Relaxed structures: Cmcm ScGe2(010) on P4/mmm MnGa(110)

2 cells of ScGe2(010) on 1 of MnGa(110), with [100] along [1-10]; the film is strained by +1.1% and −3.6% in the plane and +1.1% along its normal. The learned potential PET-MAD placed the film on the substrate, for up to three pairs of terminations. DFT then relaxed up to 6 Å on each side of the interface, with the rest of the substrate held and the rest of the film rigid, and the same atoms of each slab alone.

The interface (12 Ga, 16 Ge, 12 Mn and 8 Sc atoms), relaxed in r2SCAN+rVV10:
48
Lattice="3.9116 0 0 0 7.2831 0 0 0 38.4" pbc="T T F"
Mn 1.956 0 6.975
Ga 0 1.821 6.975
Mn 1.956 3.642 6.975
Ga 0 5.462 6.975
Mn 0 0 8.931
Ga 1.956 1.821 8.931
Mn 0 3.642 8.931
Ga 1.956 5.462 8.931
Mn 1.956 0 10.886
Ga 0 1.821 10.886
Mn 1.956 3.642 10.886
Ga 0 5.462 10.886
Mn 0.001 0.001 12.807
Ga 1.957 1.821 12.841
Mn 0.001 3.642 12.807
Ga 1.957 5.463 12.841
Mn 1.957 0 14.768
Ga 0.001 1.821 14.792
Mn 1.957 3.642 14.768
Ga 0.001 5.463 14.792
Ga 1.957 1.821 16.624
Ga 1.957 5.462 16.624
Mn 0.001 0 16.919
Mn 0.001 3.642 16.919
Ge 0.004 1.821 18.834
Ge 0.004 5.462 18.833
Ge 1.96 -0.001 18.863
Ge 1.96 3.641 18.863
Sc 1.957 1.821 21.07
Sc 1.957 5.462 21.07
Ge 0.001 0 21.83
Ge 0.001 3.642 21.831
Ge 0.001 1.821 23.527
Ge 0.001 5.463 23.527
Sc 1.957 0 24.223
Sc 1.957 3.642 24.223
Ge 0.005 3.636 26.419
Ge 0.005 7.277 26.419
Ge 1.952 1.817 26.476
Ge 1.952 5.459 26.476
Sc 3.91 1.818 28.624
Sc 3.91 5.459 28.624
Ge 1.954 0 29.445
Ge 1.954 3.641 29.445
Ge 1.954 1.819 31.286
Ge 1.954 5.461 31.286
Sc 3.908 -0.001 31.465
Sc 3.908 3.641 31.465

The strained slab of Cmcm ScGe2(010) alone (16 Ge and 8 Sc atoms), relaxed in r2SCAN+rVV10:
24
Lattice="3.9116 0 0 0 7.2831 0 0 0 25.6" pbc="T T F"
Ge 1.951 0.004 6.33
Ge 1.952 3.646 6.328
Ge 3.908 1.825 6.368
Ge 3.908 5.466 6.368
Sc 1.951 1.825 8.733
Sc 1.951 5.466 8.733
Ge 3.907 0.004 9.436
Ge 3.907 3.646 9.437
Ge 3.907 1.826 11.162
Ge 3.907 5.467 11.162
Sc 1.951 0.004 11.857
Sc 1.951 3.646 11.857
Ge 1.946 1.822 14.111
Ge 3.91 3.64 14.054
Ge 1.946 5.463 14.111
Ge 3.91 7.282 14.054
Sc 3.904 1.822 16.259
Sc 3.904 5.463 16.259
Ge 1.948 0.004 17.08
Ge 1.948 3.646 17.08
Ge 1.948 1.823 18.921
Ge 1.948 5.465 18.921
Sc 3.902 0.004 19.1
Sc 3.902 3.645 19.1

The interface (12 Ga, 16 Ge, 12 Mn and 8 Sc atoms), relaxed in r2SCAN+rVV10:
48
Lattice="3.9116 0 0 0 7.2831 0 0 0 38.4" pbc="T T F"
Mn 1.956 0 6.887
Ga 0 1.821 6.887
Mn 1.956 3.642 6.887
Ga 0 5.462 6.887
Mn 0 0 8.843
Ga 1.956 1.821 8.843
Mn 0 3.642 8.843
Ga 1.956 5.462 8.843
Mn 1.956 0 10.799
Ga 0 1.821 10.799
Mn 1.956 3.642 10.799
Ga 0 5.462 10.799
Mn 3.909 0.001 12.743
Mn 3.909 3.642 12.743
Ga 1.953 1.821 12.752
Ga 1.953 5.463 12.752
Mn 1.951 0.001 14.699
Ga 3.907 1.822 14.721
Mn 1.951 3.642 14.699
Ga 3.907 5.463 14.721
Mn 3.905 0.001 16.704
Ga 1.949 1.823 16.715
Mn 3.905 3.643 16.704
Ga 1.949 5.463 16.715
Sc 3.897 1.822 19.085
Sc 3.897 5.463 19.086
Ge 1.941 0.001 19.278
Ge 1.941 3.643 19.282
Ge 1.94 1.821 21.168
Ge 1.94 5.463 21.168
Sc 3.895 0.001 21.945
Sc 3.895 3.643 21.946
Ge 1.944 3.64 24.117
Ge 1.944 7.281 24.117
Ge 3.891 1.821 24.174
Ge 3.891 5.463 24.174
Sc 1.938 1.824 26.37
Sc 1.938 5.466 26.37
Ge 3.894 0.005 27.062
Ge 3.894 3.647 27.062
Ge 3.897 1.826 28.794
Ge 3.897 5.467 28.794
Sc 1.941 0.005 29.401
Sc 1.941 3.646 29.401
Ge 3.895 0.004 31.696
Ge 1.942 1.832 31.722
Ge 3.895 3.646 31.696
Ge 1.942 5.473 31.722

The strained slab of Cmcm ScGe2(010) alone (16 Ge and 8 Sc atoms), relaxed in r2SCAN+rVV10:
24
Lattice="3.9116 0 0 0 7.2831 0 0 0 25.6" pbc="T T F"
Sc 3.91 1.822 6.501
Sc 3.91 5.464 6.501
Ge 1.954 0.001 6.744
Ge 1.954 3.643 6.744
Ge 1.954 1.822 8.586
Ge 1.954 5.464 8.586
Sc 3.909 0.001 9.284
Sc 3.909 3.643 9.284
Ge 3.907 1.821 11.549
Ge 1.96 3.64 11.492
Ge 3.907 5.463 11.549
Ge 1.96 7.281 11.492
Sc 1.954 1.824 13.745
Sc 1.954 5.466 13.745
Ge 3.91 0.005 14.437
Ge 3.91 3.647 14.437
Ge 0.001 1.826 16.169
Ge 0.001 5.467 16.169
Sc 1.957 0.005 16.776
Sc 1.957 3.646 16.776
Ge 3.911 0.004 19.07
Ge 1.958 1.832 19.097
Ge 3.911 3.646 19.07
Ge 1.958 5.473 19.097
